Relaxed structures from a DFT study of these cases:
- a 2-atom W cluster on bare θ-TaN(0001), ending in Ta
- a single W adatom on bare θ-TaN(0001), ending in Ta
- a 3-atom W cluster on bare θ-TaN(0001), ending in Ta
- a 4-atom W cluster on bare θ-TaN(0001), ending in Ta
- a 5-atom W cluster on bare θ-TaN(0001), ending in Ta
- a 6-atom W cluster on bare θ-TaN(0001), ending in Ta

They can include metastable forms and reference structures, such as a clean host or a free molecule. Learned potentials proposed many of the starting structures, and made any amorphous part.

A slab (N36Ta48W5), relaxed in PBEsol with the first 36 atoms held:
89
Lattice="10.1499 0 0 -5.0749 8.79 0 0 0 27.1" pbc="T T F"
Ta 0 0 2
Ta 5.075 0 2
Ta 2.537 1.465 2
Ta 7.612 1.465 2
Ta 0 2.93 2
Ta 5.075 2.93 2
Ta -2.538 4.395 2
Ta 2.537 4.395 2
Ta 0 5.86 2
Ta 5.075 5.86 2
Ta -2.538 7.325 2
Ta 2.537 7.325 2
N 3.383 0 3.44
N 8.458 0 3.44
N 0.846 1.465 3.44
N 5.921 1.465 3.44
N -1.692 2.93 3.44
N 3.383 2.93 3.44
N 0.846 4.395 3.44
N 5.921 4.395 3.44
N -1.692 5.86 3.44
N 3.383 5.86 3.44
N -4.229 7.325 3.44
N 0.846 7.325 3.44
Ta 0 0 4.88
Ta 5.075 0 4.88
Ta 2.537 1.465 4.88
Ta 7.612 1.465 4.88
Ta 0 2.93 4.88
Ta 5.075 2.93 4.88
Ta -2.538 4.395 4.88
Ta 2.537 4.395 4.88
Ta 0 5.86 4.88
Ta 5.075 5.86 4.88
Ta -2.538 7.325 4.88
Ta 2.537 7.325 4.88
N 3.378 0.003 6.317
N 8.46 -0.001 6.317
N 0.849 1.465 6.323
N 5.922 1.466 6.313
N -1.688 2.926 6.317
N 3.381 2.928 6.32
N 0.845 4.392 6.319
N 5.92 4.397 6.312
N -1.692 5.863 6.313
N 3.379 5.859 6.315
N -4.229 7.329 6.314
N 0.846 7.322 6.313
Ta -2.533 4.399 7.743
Ta 5.073 5.867 7.743
Ta -0.002 8.786 7.74
Ta 0.003 0.001 7.764
Ta 2.537 1.468 7.774
Ta 7.614 1.461 7.755
Ta -0.001 2.926 7.77
Ta 5.079 2.931 7.751
Ta 2.533 4.389 7.763
Ta -0.001 5.857 7.754
Ta -2.538 7.331 7.757
Ta 2.538 7.322 7.756
N 5.918 1.455 9.143
N 5.928 4.426 9.125
N 3.354 -0.001 9.166
N 0.858 1.457 9.198
N -1.683 2.916 9.17
N 3.404 2.929 9.2
N 0.824 4.395 9.171
N -1.681 5.882 9.151
N 3.345 5.866 9.157
N -4.227 7.345 9.172
N 0.85 7.297 9.152
N 3.392 8.772 9.164
Ta -0.021 8.766 10.548
Ta 10.135 0.02 10.634
Ta 5.164 2.984 10.637
Ta -2.509 4.424 10.607
Ta 2.535 4.401 10.618
Ta -0.02 5.838 10.63
Ta 5.013 5.895 10.588
Ta -2.563 7.342 10.637
Ta 2.481 7.321 10.639
Ta 7.603 1.423 10.657
Ta 2.578 1.474 10.69
Ta 0.02 2.908 10.655
W 5.578 1.27 12.727
W 7.976 2.903 12.739
W 6.207 5.123 12.721
W 4.123 3.722 12.84
W 6.085 3.044 14.239

A slab (N36Ta48W5, net moment 5.2 μB), relaxed in r2SCAN+rVV10 with the first 36 atoms held:
89
Lattice="10.1499 0 0 -5.0749 8.79 0 0 0 27.1" pbc="T T F"
Ta 0 0 2
Ta 5.075 0 2
Ta 2.537 1.465 2
Ta 7.612 1.465 2
Ta 0 2.93 2
Ta 5.075 2.93 2
Ta -2.538 4.395 2
Ta 2.537 4.395 2
Ta 0 5.86 2
Ta 5.075 5.86 2
Ta -2.538 7.325 2
Ta 2.537 7.325 2
N 3.383 0 3.44
N 8.458 0 3.44
N 0.846 1.465 3.44
N 5.921 1.465 3.44
N -1.692 2.93 3.44
N 3.383 2.93 3.44
N 0.846 4.395 3.44
N 5.921 4.395 3.44
N -1.692 5.86 3.44
N 3.383 5.86 3.44
N -4.229 7.325 3.44
N 0.846 7.325 3.44
Ta 0 0 4.88
Ta 5.075 0 4.88
Ta 2.537 1.465 4.88
Ta 7.612 1.465 4.88
Ta 0 2.93 4.88
Ta 5.075 2.93 4.88
Ta -2.538 4.395 4.88
Ta 2.537 4.395 4.88
Ta 0 5.86 4.88
Ta 5.075 5.86 4.88
Ta -2.538 7.325 4.88
Ta 2.537 7.325 4.88
N 3.386 0.001 6.318
N 8.457 0.003 6.324
N 0.842 1.464 6.322
N 5.923 1.467 6.33
N 3.387 2.932 6.322
N 8.458 2.926 6.325
N 0.845 4.394 6.321
N 5.921 4.392 6.323
N -1.693 5.855 6.316
N 3.383 5.862 6.319
N 0.847 7.329 6.32
N 5.917 7.325 6.318
Ta -2.538 7.319 7.748
Ta 5.077 0.002 7.773
Ta 10.144 -0.001 7.769
Ta 2.541 1.467 7.755
Ta 7.611 1.468 7.788
Ta 0 2.929 7.77
Ta 5.076 2.933 7.781
Ta 2.541 4.398 7.762
Ta 7.612 4.386 7.77
Ta 0.001 5.861 7.756
Ta 5.075 5.861 7.763
Ta 2.541 7.33 7.77
N -1.704 5.83 9.142
N 8.446 0.002 9.209
N 0.845 1.451 9.172
N 5.92 1.468 9.231
N 3.386 2.945 9.182
N 8.453 2.926 9.202
N 0.843 4.415 9.174
N 5.934 4.407 9.193
N 3.397 5.888 9.17
N 0.866 7.335 9.162
N 5.915 7.304 9.155
N -1.694 8.781 9.17
Ta 2.51 1.446 10.608
Ta 2.497 4.49 10.648
Ta 5.06 5.839 10.649
Ta -0.024 5.898 10.623
Ta -2.562 7.264 10.588
Ta 7.617 1.444 10.695
Ta 0.038 2.938 10.698
Ta 5.046 2.95 10.694
Ta 7.613 4.376 10.669
Ta 2.507 7.357 10.671
Ta -5.04 8.748 10.673
Ta -0.018 8.787 10.695
W 0.554 4.55 12.703
W 0.486 1.428 12.821
W 4.646 1.449 12.826
W 2.489 2.93 12.79
W -2.394 8.758 12.78

A slab (N36Ta48W5), relaxed in RPBE with the first 36 atoms held:
89
Lattice="10.1499 0 0 -5.0749 8.79 0 0 0 27.1" pbc="T T F"
Ta 0 0 2
Ta 5.075 0 2
Ta 2.537 1.465 2
Ta 7.612 1.465 2
Ta 0 2.93 2
Ta 5.075 2.93 2
Ta -2.538 4.395 2
Ta 2.537 4.395 2
Ta 0 5.86 2
Ta 5.075 5.86 2
Ta -2.538 7.325 2
Ta 2.537 7.325 2
N 3.383 0 3.44
N 8.458 0 3.44
N 0.846 1.465 3.44
N 5.921 1.465 3.44
N -1.692 2.93 3.44
N 3.383 2.93 3.44
N 0.846 4.395 3.44
N 5.921 4.395 3.44
N -1.692 5.86 3.44
N 3.383 5.86 3.44
N -4.229 7.325 3.44
N 0.846 7.325 3.44
Ta 0 0 4.88
Ta 5.075 0 4.88
Ta 2.537 1.465 4.88
Ta 7.612 1.465 4.88
Ta 0 2.93 4.88
Ta 5.075 2.93 4.88
Ta -2.538 4.395 4.88
Ta 2.537 4.395 4.88
Ta 0 5.86 4.88
Ta 5.075 5.86 4.88
Ta -2.538 7.325 4.88
Ta 2.537 7.325 4.88
N 3.385 0.002 6.34
N 8.457 0.003 6.346
N 0.843 1.465 6.345
N 3.386 2.932 6.345
N 8.459 2.926 6.346
N 0.846 4.394 6.344
N 5.921 4.392 6.344
N -1.693 5.856 6.338
N 3.382 5.862 6.341
N 0.846 7.328 6.343
N 5.917 7.325 6.34
N 5.923 1.467 6.352
Ta 5.077 0.002 7.817
Ta 10.145 0 7.813
Ta 2.541 1.467 7.804
Ta 7.612 1.468 7.831
Ta 0.001 2.928 7.817
Ta 5.076 2.933 7.825
Ta 2.54 4.397 7.807
Ta 7.612 4.387 7.812
Ta 0.001 5.86 7.8
Ta 5.074 5.861 7.805
Ta -2.539 7.32 7.792
Ta 2.54 7.33 7.813
N 0.846 1.451 9.244
N 0.84 4.415 9.245
N -1.705 5.834 9.206
N 3.396 5.886 9.236
N 0.862 7.335 9.228
N 5.912 7.305 9.22
N -1.695 8.782 9.236
N 8.447 0.001 9.274
N 5.922 1.468 9.296
N 3.386 2.946 9.25
N 8.457 2.925 9.269
N 5.935 4.406 9.258
Ta 2.517 1.447 10.706
Ta 7.612 4.373 10.746
Ta 2.5 4.492 10.739
Ta 5.061 5.843 10.729
Ta -0.027 5.897 10.712
Ta -2.562 7.266 10.672
Ta 7.621 1.446 10.776
Ta 0.038 2.939 10.791
Ta 5.049 2.949 10.782
Ta 2.51 7.358 10.753
Ta -5.044 8.75 10.764
Ta -0.015 8.787 10.78
W 0.583 4.564 12.842
W 2.531 2.943 12.925
W -2.361 8.729 12.923
W 0.526 1.421 12.963
W 4.69 1.436 12.956

A slab (N36Ta48W5, net moment 4.9 μB), relaxed in r2SCAN+rVV10 with the first 36 atoms held:
89
Lattice="10.1499 0 0 -5.0749 8.79 0 0 0 27.1" pbc="T T F"
Ta 0 0 2
Ta 5.075 0 2
Ta 2.537 1.465 2
Ta 7.612 1.465 2
Ta 0 2.93 2
Ta 5.075 2.93 2
Ta -2.538 4.395 2
Ta 2.537 4.395 2
Ta 0 5.86 2
Ta 5.075 5.86 2
Ta -2.538 7.325 2
Ta 2.537 7.325 2
N 3.383 0 3.44
N 8.458 0 3.44
N 0.846 1.465 3.44
N 5.921 1.465 3.44
N -1.692 2.93 3.44
N 3.383 2.93 3.44
N 0.846 4.395 3.44
N 5.921 4.395 3.44
N -1.692 5.86 3.44
N 3.383 5.86 3.44
N -4.229 7.325 3.44
N 0.846 7.325 3.44
Ta 0 0 4.88
Ta 5.075 0 4.88
Ta 2.537 1.465 4.88
Ta 7.612 1.465 4.88
Ta 0 2.93 4.88
Ta 5.075 2.93 4.88
Ta -2.538 4.395 4.88
Ta 2.537 4.395 4.88
Ta 0 5.86 4.88
Ta 5.075 5.86 4.88
Ta -2.538 7.325 4.88
Ta 2.537 7.325 4.88
N 3.379 0.003 6.322
N 8.46 -0.001 6.323
N 0.848 1.465 6.329
N 5.922 1.466 6.319
N -1.688 2.927 6.323
N 3.382 2.928 6.326
N 0.845 4.392 6.324
N 5.92 4.397 6.319
N -1.692 5.863 6.319
N 3.38 5.86 6.32
N -4.229 7.329 6.321
N 0.846 7.322 6.318
Ta 0.002 0.001 7.775
Ta 2.537 1.468 7.785
Ta 7.615 1.461 7.766
Ta -0.001 2.926 7.78
Ta 5.079 2.931 7.765
Ta -2.534 4.398 7.755
Ta 2.533 4.39 7.771
Ta -0.001 5.858 7.765
Ta 5.073 5.866 7.756
Ta -2.539 7.331 7.769
Ta 2.539 7.322 7.767
Ta -0.002 8.787 7.752
N 5.926 4.423 9.149
N 3.357 0.003 9.183
N 0.855 1.459 9.215
N 5.919 1.454 9.165
N -1.682 2.914 9.188
N 3.402 2.927 9.215
N 0.824 4.395 9.185
N -1.681 5.882 9.167
N 3.348 5.864 9.171
N -4.227 7.344 9.192
N 0.852 7.299 9.168
N 3.392 8.771 9.181
Ta -2.501 4.422 10.628
Ta 2.527 4.407 10.633
Ta 5.014 5.888 10.624
Ta -0.02 8.764 10.575
Ta -0.011 0.022 10.665
Ta 7.605 1.423 10.675
Ta 2.576 1.475 10.718
Ta 0.032 2.907 10.691
Ta 5.157 2.98 10.672
Ta -0.018 5.84 10.66
Ta -2.563 7.348 10.666
Ta 2.48 7.323 10.667
W 6.265 5.193 12.74
W 5.561 1.286 12.76
W 7.948 2.894 12.767
W 4.112 3.814 12.851
W 6.027 3.09 14.249

A slab (N36Ta48W5), relaxed in RPBE with the first 36 atoms held:
89
Lattice="10.1499 0 0 -5.0749 8.79 0 0 0 27.1" pbc="T T F"
Ta 0 0 2
Ta 5.075 0 2
Ta 2.537 1.465 2
Ta 7.612 1.465 2
Ta 0 2.93 2
Ta 5.075 2.93 2
Ta -2.538 4.395 2
Ta 2.537 4.395 2
Ta 0 5.86 2
Ta 5.075 5.86 2
Ta -2.538 7.325 2
Ta 2.537 7.325 2
N 3.383 0 3.44
N 8.458 0 3.44
N 0.846 1.465 3.44
N 5.921 1.465 3.44
N -1.692 2.93 3.44
N 3.383 2.93 3.44
N 0.846 4.395 3.44
N 5.921 4.395 3.44
N -1.692 5.86 3.44
N 3.383 5.86 3.44
N -4.229 7.325 3.44
N 0.846 7.325 3.44
Ta 0 0 4.88
Ta 5.075 0 4.88
Ta 2.537 1.465 4.88
Ta 7.612 1.465 4.88
Ta 0 2.93 4.88
Ta 5.075 2.93 4.88
Ta -2.538 4.395 4.88
Ta 2.537 4.395 4.88
Ta 0 5.86 4.88
Ta 5.075 5.86 4.88
Ta -2.538 7.325 4.88
Ta 2.537 7.325 4.88
N 3.379 0.003 6.345
N 8.459 0 6.346
N 5.922 1.466 6.342
N -1.688 2.927 6.346
N 3.382 2.929 6.349
N 0.846 4.393 6.348
N 5.92 4.397 6.341
N -1.692 5.863 6.341
N 3.38 5.86 6.344
N -4.229 7.328 6.343
N 0.846 7.322 6.341
N 0.848 1.465 6.351
Ta 0.002 0.001 7.818
Ta 2.537 1.468 7.828
Ta 7.614 1.462 7.812
Ta -0.001 2.926 7.824
Ta 5.078 2.931 7.809
Ta -2.534 4.398 7.799
Ta 2.534 4.39 7.818
Ta -0.001 5.858 7.809
Ta 5.073 5.866 7.801
Ta -2.539 7.33 7.811
Ta 2.539 7.323 7.811
Ta -0.001 8.787 7.796
N 3.357 -0.001 9.248
N 5.919 1.456 9.233
N 5.926 4.421 9.215
N -1.682 5.878 9.234
N 3.349 5.865 9.244
N 0.85 7.3 9.237
N 0.858 1.457 9.282
N -1.682 2.917 9.256
N 3.401 2.928 9.286
N 0.829 4.396 9.255
N -4.229 7.343 9.257
N 3.389 8.776 9.251
Ta -0.009 0.02 10.745
Ta -2.509 4.422 10.715
Ta 2.535 4.405 10.733
Ta -0.016 5.838 10.743
Ta 5.018 5.891 10.712
Ta -2.561 7.342 10.747
Ta -0.02 8.765 10.659
Ta 7.607 1.437 10.774
Ta 2.574 1.468 10.8
Ta 0.029 2.907 10.767
Ta 5.149 2.974 10.758
Ta 2.485 7.326 10.753
W 5.613 1.262 12.894
W 8.012 2.923 12.915
W 6.268 5.176 12.875
W 4.157 3.769 13.021
W 6.093 3.035 14.447

A slab (N36Ta48W6), relaxed in PBEsol with the first 36 atoms held:
90
Lattice="10.1499 0 0 -5.0749 8.79 0 0 0 27.1" pbc="T T F"
Ta 0 0 2
Ta 5.075 0 2
Ta 2.537 1.465 2
Ta 7.612 1.465 2
Ta 0 2.93 2
Ta 5.075 2.93 2
Ta -2.538 4.395 2
Ta 2.537 4.395 2
Ta 0 5.86 2
Ta 5.075 5.86 2
Ta -2.538 7.325 2
Ta 2.537 7.325 2
N 3.383 0 3.44
N 8.458 0 3.44
N 0.846 1.465 3.44
N 5.921 1.465 3.44
N -1.692 2.93 3.44
N 3.383 2.93 3.44
N 0.846 4.395 3.44
N 5.921 4.395 3.44
N -1.692 5.86 3.44
N 3.383 5.86 3.44
N -4.229 7.325 3.44
N 0.846 7.325 3.44
Ta 0 0 4.88
Ta 5.075 0 4.88
Ta 2.537 1.465 4.88
Ta 7.612 1.465 4.88
Ta 0 2.93 4.88
Ta 5.075 2.93 4.88
Ta -2.538 4.395 4.88
Ta 2.537 4.395 4.88
Ta 0 5.86 4.88
Ta 5.075 5.86 4.88
Ta -2.538 7.325 4.88
Ta 2.537 7.325 4.88
N 3.383 0.001 6.312
N 8.455 0.001 6.32
N 0.842 1.467 6.316
N 5.923 1.466 6.317
N 3.387 2.93 6.314
N 8.456 2.93 6.324
N 0.844 4.392 6.317
N 5.922 4.394 6.318
N -1.694 5.857 6.316
N 3.384 5.861 6.316
N 0.851 7.325 6.316
N 5.917 7.325 6.314
Ta 5.079 0.001 7.745
Ta 2.534 1.467 7.746
Ta 2.542 4.391 7.749
Ta -0.004 5.854 7.748
Ta -2.542 7.324 7.74
Ta 10.14 0.002 7.757
Ta 7.611 1.469 7.771
Ta -0.002 2.928 7.767
Ta 5.08 2.928 7.761
Ta 7.608 4.394 7.767
Ta 5.073 5.857 7.757
Ta 2.541 7.325 7.762
N 3.38 0.029 9.135
N 3.405 2.912 9.144
N -1.706 5.859 9.149
N 8.437 0.01 9.179
N 0.833 1.46 9.154
N 5.929 1.469 9.176
N -1.693 2.934 9.214
N 0.854 4.395 9.17
N 5.903 4.392 9.178
N 3.408 5.851 9.158
N 0.869 7.314 9.155
N 5.897 7.321 9.154
Ta 10.117 0.031 10.616
Ta 2.524 1.511 10.632
Ta 5.107 2.92 10.64
Ta 2.599 4.375 10.586
Ta 0.036 5.861 10.6
Ta 5.094 5.869 10.637
Ta -2.573 7.426 10.59
Ta 0.004 8.758 10.605
Ta 7.619 1.454 10.654
Ta 0.005 2.941 10.676
Ta -2.531 4.444 10.666
Ta 2.561 7.279 10.665
W 3.758 0.631 12.757
W -1.089 4.074 12.807
W 1.179 5.097 12.775
W -1.424 6.622 12.776
W 0.918 7.585 12.84
W -3.498 8.556 12.816

A slab (N36Ta48W6), relaxed in PBEsol with the first 36 atoms held:
90
Lattice="10.1499 0 0 -5.0749 8.79 0 0 0 27.1" pbc="T T F"
Ta 0 0 2
Ta 5.075 0 2
Ta 2.537 1.465 2
Ta 7.612 1.465 2
Ta 0 2.93 2
Ta 5.075 2.93 2
Ta -2.538 4.395 2
Ta 2.537 4.395 2
Ta 0 5.86 2
Ta 5.075 5.86 2
Ta -2.538 7.325 2
Ta 2.537 7.325 2
N 3.383 0 3.44
N 8.458 0 3.44
N 0.846 1.465 3.44
N 5.921 1.465 3.44
N -1.692 2.93 3.44
N 3.383 2.93 3.44
N 0.846 4.395 3.44
N 5.921 4.395 3.44
N -1.692 5.86 3.44
N 3.383 5.86 3.44
N -4.229 7.325 3.44
N 0.846 7.325 3.44
Ta 0 0 4.88
Ta 5.075 0 4.88
Ta 2.537 1.465 4.88
Ta 7.612 1.465 4.88
Ta 0 2.93 4.88
Ta 5.075 2.93 4.88
Ta -2.538 4.395 4.88
Ta 2.537 4.395 4.88
Ta 0 5.86 4.88
Ta 5.075 5.86 4.88
Ta -2.538 7.325 4.88
Ta 2.537 7.325 4.88
N 3.382 0.003 6.314
N 8.458 0.002 6.319
N 0.845 1.469 6.321
N 5.926 1.467 6.314
N -1.688 2.93 6.321
N 3.379 2.931 6.317
N 0.843 4.394 6.322
N 5.924 4.392 6.312
N -1.688 5.856 6.318
N 3.378 5.859 6.315
N -4.229 7.326 6.31
N 0.844 7.323 6.315
Ta 5.075 0.004 7.748
Ta 5.075 2.932 7.746
Ta 5.072 5.854 7.737
Ta -2.537 7.322 7.741
Ta 0 0 7.753
Ta 2.536 1.468 7.758
Ta 7.618 1.471 7.764
Ta 0 2.931 7.781
Ta -2.531 4.387 7.758
Ta 2.53 4.397 7.764
Ta 0.002 5.857 7.766
Ta 2.531 7.328 7.755
N 5.924 1.496 9.143
N 5.912 4.37 9.134
N 0.832 7.335 9.148
N 5.924 7.296 9.121
N 3.39 0.001 9.155
N 8.465 0.003 9.174
N 0.838 1.472 9.204
N -1.674 2.932 9.192
N 3.39 2.956 9.157
N 0.837 4.388 9.204
N -1.68 5.845 9.172
N 3.365 5.861 9.169
Ta 5.097 0.059 10.588
Ta 7.622 1.444 10.648
Ta 2.557 1.494 10.621
Ta 5.072 2.922 10.611
Ta 2.507 4.38 10.643
Ta 5.044 5.796 10.575
Ta -2.528 7.285 10.597
Ta 2.495 7.353 10.643
Ta 5.106 8.712 10.626
Ta 0.002 2.931 10.694
Ta 7.591 4.41 10.65
Ta -0.014 5.897 10.684
W 3.772 6.567 12.719
W 8.977 0.232 12.811
W 1.553 0.527 12.842
W -1.548 5.52 12.813
W -1.227 7.896 12.771
W -3.892 6.9 12.908

A slab (N36Ta48W6), relaxed in PBEsol with the first 36 atoms held:
90
Lattice="10.1499 0 0 -5.0749 8.79 0 0 0 27.1" pbc="T T F"
Ta 0 0 2
Ta 5.075 0 2
Ta 2.537 1.465 2
Ta 7.612 1.465 2
Ta 0 2.93 2
Ta 5.075 2.93 2
Ta -2.538 4.395 2
Ta 2.537 4.395 2
Ta 0 5.86 2
Ta 5.075 5.86 2
Ta -2.538 7.325 2
Ta 2.537 7.325 2
N 3.383 0 3.44
N 8.458 0 3.44
N 0.846 1.465 3.44
N 5.921 1.465 3.44
N -1.692 2.93 3.44
N 3.383 2.93 3.44
N 0.846 4.395 3.44
N 5.921 4.395 3.44
N -1.692 5.86 3.44
N 3.383 5.86 3.44
N -4.229 7.325 3.44
N 0.846 7.325 3.44
Ta 0 0 4.88
Ta 5.075 0 4.88
Ta 2.537 1.465 4.88
Ta 7.612 1.465 4.88
Ta 0 2.93 4.88
Ta 5.075 2.93 4.88
Ta -2.538 4.395 4.88
Ta 2.537 4.395 4.88
Ta 0 5.86 4.88
Ta 5.075 5.86 4.88
Ta -2.538 7.325 4.88
Ta 2.537 7.325 4.88
N 3.384 0.001 6.312
N 8.457 0.003 6.315
N 0.846 1.466 6.312
N 5.922 1.467 6.318
N 3.384 2.931 6.317
N 8.457 2.926 6.315
N 0.846 4.397 6.317
N 5.916 4.398 6.32
N -1.688 5.861 6.315
N 3.388 5.858 6.32
N 0.843 7.323 6.315
N 5.918 7.322 6.316
Ta 0.001 0 7.746
Ta -2.536 4.393 7.743
Ta -2.538 7.327 7.746
Ta 2.535 7.326 7.743
Ta 5.074 0.003 7.754
Ta 2.539 1.468 7.751
Ta 7.613 1.463 7.766
Ta 0.003 2.931 7.754
Ta 5.076 2.931 7.761
Ta 2.538 4.396 7.761
Ta -0.003 5.86 7.766
Ta 5.073 5.857 7.78
N 3.398 0.022 9.148
N 0.857 1.489 9.148
N 8.457 0.018 9.166
N 5.913 1.46 9.18
N -1.672 2.903 9.151
N 3.375 2.915 9.156
N 0.845 4.386 9.181
N 5.908 4.4 9.19
N -1.676 5.868 9.166
N 3.393 5.851 9.19
N 0.812 7.329 9.151
N 5.918 7.32 9.167
Ta 0.017 0.021 10.583
Ta 2.529 1.45 10.63
Ta 0.008 2.913 10.621
Ta 5.044 2.908 10.627
Ta -2.509 4.365 10.556
Ta 2.534 4.357 10.627
Ta 2.497 7.335 10.556
Ta -2.528 7.35 10.583
Ta -0.019 8.789 10.621
Ta 7.596 1.466 10.692
Ta 0.008 5.846 10.692
Ta 5.072 5.855 10.828
W 6.446 3.78 12.716
W 2.588 6.007 12.716
W -2.365 5.851 12.795
W 3.712 8.202 12.795
W -3.934 7.837 12.92
W 5.009 5.747 13.498

A slab (N36Ta48W6, net moment 5.3 μB), relaxed in r2SCAN+rVV10 with the first 36 atoms held:
90
Lattice="10.1499 0 0 -5.0749 8.79 0 0 0 27.1" pbc="T T F"
Ta 0 0 2
Ta 5.075 0 2
Ta 2.537 1.465 2
Ta 7.612 1.465 2
Ta 0 2.93 2
Ta 5.075 2.93 2
Ta -2.538 4.395 2
Ta 2.537 4.395 2
Ta 0 5.86 2
Ta 5.075 5.86 2
Ta -2.538 7.325 2
Ta 2.537 7.325 2
N 3.383 0 3.44
N 8.458 0 3.44
N 0.846 1.465 3.44
N 5.921 1.465 3.44
N -1.692 2.93 3.44
N 3.383 2.93 3.44
N 0.846 4.395 3.44
N 5.921 4.395 3.44
N -1.692 5.86 3.44
N 3.383 5.86 3.44
N -4.229 7.325 3.44
N 0.846 7.325 3.44
Ta 0 0 4.88
Ta 5.075 0 4.88
Ta 2.537 1.465 4.88
Ta 7.612 1.465 4.88
Ta 0 2.93 4.88
Ta 5.075 2.93 4.88
Ta -2.538 4.395 4.88
Ta 2.537 4.395 4.88
Ta 0 5.86 4.88
Ta 5.075 5.86 4.88
Ta -2.538 7.325 4.88
Ta 2.537 7.325 4.88
N 3.384 0 6.321
N 8.454 0.002 6.324
N 0.843 1.467 6.322
N 5.923 1.466 6.324
N 3.388 2.929 6.319
N 8.457 2.93 6.33
N 0.844 4.392 6.323
N 5.922 4.395 6.325
N -1.694 5.858 6.324
N 3.385 5.861 6.322
N 0.849 7.325 6.323
N 5.919 7.325 6.321
Ta 5.078 0 7.762
Ta 10.141 0.001 7.763
Ta 2.535 1.466 7.756
Ta 7.61 1.47 7.781
Ta -0.001 2.929 7.779
Ta 5.081 2.928 7.771
Ta 2.542 4.39 7.757
Ta 7.61 4.396 7.779
Ta -0.004 5.855 7.761
Ta 5.074 5.858 7.767
Ta -2.541 7.323 7.758
Ta 2.539 7.325 7.769
N 3.377 0.024 9.168
N 8.429 0.011 9.183
N 0.836 1.458 9.172
N 5.928 1.468 9.196
N -1.691 2.937 9.236
N 3.407 2.913 9.154
N 0.855 4.393 9.189
N 5.907 4.394 9.195
N -1.703 5.86 9.174
N 3.406 5.851 9.168
N 0.863 7.314 9.176
N 5.901 7.322 9.174
Ta 10.09 0.036 10.621
Ta 2.534 1.522 10.648
Ta 2.61 4.376 10.602
Ta 0.045 5.855 10.63
Ta -2.577 7.426 10.642
Ta 7.617 1.454 10.685
Ta 0.003 2.94 10.712
Ta 5.117 2.925 10.666
Ta -2.53 4.446 10.692
Ta 5.105 5.867 10.667
Ta 2.559 7.276 10.68
Ta 0 8.757 10.652
W 3.727 0.628 12.8
W -1.088 4.08 12.84
W 1.196 5.058 12.788
W -1.333 6.691 12.818
W -3.578 8.669 12.78
W 0.998 7.587 12.871

A slab (N36Ta48W6), relaxed in RPBE with the first 36 atoms held:
90
Lattice="10.1499 0 0 -5.0749 8.79 0 0 0 27.1" pbc="T T F"
Ta 0 0 2
Ta 5.075 0 2
Ta 2.537 1.465 2
Ta 7.612 1.465 2
Ta 0 2.93 2
Ta 5.075 2.93 2
Ta -2.538 4.395 2
Ta 2.537 4.395 2
Ta 0 5.86 2
Ta 5.075 5.86 2
Ta -2.538 7.325 2
Ta 2.537 7.325 2
N 3.383 0 3.44
N 8.458 0 3.44
N 0.846 1.465 3.44
N 5.921 1.465 3.44
N -1.692 2.93 3.44
N 3.383 2.93 3.44
N 0.846 4.395 3.44
N 5.921 4.395 3.44
N -1.692 5.86 3.44
N 3.383 5.86 3.44
N -4.229 7.325 3.44
N 0.846 7.325 3.44
Ta 0 0 4.88
Ta 5.075 0 4.88
Ta 2.537 1.465 4.88
Ta 7.612 1.465 4.88
Ta 0 2.93 4.88
Ta 5.075 2.93 4.88
Ta -2.538 4.395 4.88
Ta 2.537 4.395 4.88
Ta 0 5.86 4.88
Ta 5.075 5.86 4.88
Ta -2.538 7.325 4.88
Ta 2.537 7.325 4.88
N 3.383 0.002 6.34
N 8.456 0.001 6.349
N 0.842 1.467 6.346
N 5.923 1.466 6.346
N 3.386 2.93 6.343
N 0.844 4.393 6.346
N 5.922 4.394 6.347
N -1.693 5.857 6.344
N 3.384 5.861 6.346
N 0.85 7.324 6.345
N 5.917 7.325 6.342
N 8.457 2.93 6.353
Ta 5.079 0 7.799
Ta 10.142 0.001 7.813
Ta 2.534 1.467 7.802
Ta 7.612 1.467 7.826
Ta -0.003 2.929 7.823
Ta 5.079 2.928 7.815
Ta 2.541 4.391 7.806
Ta 7.608 4.394 7.822
Ta -0.004 5.856 7.806
Ta 5.073 5.856 7.81
Ta -2.541 7.325 7.792
Ta 2.541 7.325 7.82
N 3.379 0.026 9.217
N 0.831 1.462 9.24
N 3.401 2.915 9.232
N -1.707 5.863 9.239
N 3.408 5.851 9.247
N 0.866 7.313 9.247
N 5.9 7.32 9.237
N 8.444 0.008 9.268
N 5.93 1.468 9.259
N -1.692 2.932 9.3
N 0.853 4.397 9.26
N 5.905 4.392 9.262
Ta 10.135 0.023 10.737
Ta 2.523 1.502 10.749
Ta 2.591 4.377 10.701
Ta 0.025 5.858 10.721
Ta 5.089 5.865 10.747
Ta -2.569 7.41 10.687
Ta 0.008 8.763 10.712
Ta 7.621 1.448 10.764
Ta 0.004 2.931 10.788
Ta 5.101 2.923 10.752
Ta -2.532 4.433 10.781
Ta 2.562 7.285 10.784
W 3.8 0.698 12.934
W -1.119 4.032 12.986
W 1.148 5.105 12.952
W -1.506 6.597 12.961
W 0.873 7.625 13.016
W -3.443 8.509 13.048
